Relaxed surfaces of BaCdAs2 (Imm2)

Miller indices refer to the conventional cell with roughly a = 4.2 Å, b = 22.9 Å, c = 4.4 Å. A slab's termination, or an adsorbate's site, needn't be the most stable one. Unless it was free, the lattice is the bulk crystal's, which may come from another functional.

A (051) slab (16 As, 8 Ba and 8 Cd atoms), relaxed in r2SCAN with the first 14 atoms held:
32
Lattice="4.2595 0 0 2.1298 16.1484 0 0 0 27.4645" pbc="T T F"
Cd 4.26 5.841 11.489
As 4.26 8.601 11.93
Ba 4.26 1.903 12.168
As 2.13 14.605 12.245
Ba 2.13 11.283 12.457
As 2.13 4.571 12.679
Cd 2.13 7.329 13.119
As 2.13 0.422 14.345
Cd 4.26 8.858 14.711
As 4.26 11.617 15.153
Ba 4.26 4.919 15.39
As 4.26 1.473 15.468
Ba 2.13 14.299 15.679
As 2.13 7.588 15.902
As 4.26 10.667 8.286
Cd 4.26 2.834 8.418
As 4.26 5.571 8.687
As 2.13 11.67 9.056
Ba 2.13 15.072 9.088
Ba 2.13 8.161 9.212
As 2.13 1.536 9.258
Cd 2.13 4.372 9.864
As 4.26 13.559 11.145
Cd 2.13 10.392 16.358
As 2.13 3.54 17.592
Cd 4.26 11.817 17.999
Ba 4.26 8.024 18.433
As 4.26 14.627 18.622
Ba 4.26 1.238 18.722
As 4.26 4.518 18.737
As 2.13 10.547 19.148
Cd 2.13 13.344 19.447

A (121) slab (16 As, 8 Ba and 8 Cd atoms), relaxed in r2SCAN with the first 11 atoms held:
32
Lattice="6.1341 0 0 -0.1092 12.1816 0 0 0 27.2863" pbc="T T F"
Ba 0.138 8.145 11.765
Cd 1.718 4.53 12.4
Cd 4.785 4.557 12.407
Ba 0.247 0.938 13.058
As 3.307 2.486 13.453
As 1.66 10.263 13.833
As 0.24 5.829 14.322
As 5.209 10.146 14.283
Ba 3.314 7.374 14.731
Cd 1.827 3.786 15.374
Cd 4.894 3.758 15.367
As 0.17 7.325 8.29
Ba 3.227 8.676 8.434
As 1.293 11.647 8.377
As 5.049 11.647 8.434
Cd 1.681 5.474 9.342
Cd 4.808 5.481 9.359
Ba 3.278 1.96 9.953
As 0.201 3.361 10.37
As 1.939 11.045 10.617
As 4.401 11.039 10.675
As 3.237 6.6 11.343
Ba 3.402 0.435 16.004
As 0.303 1.772 16.266
As 2.046 9.712 16.365
As 4.612 9.63 16.664
As 3.34 5.08 17.314
Ba 0.246 6.559 17.485
Cd 1.724 3.115 18.618
Cd 4.98 3.112 18.62
Ba 0.178 12.01 18.817
As 3.352 1.082 19.272
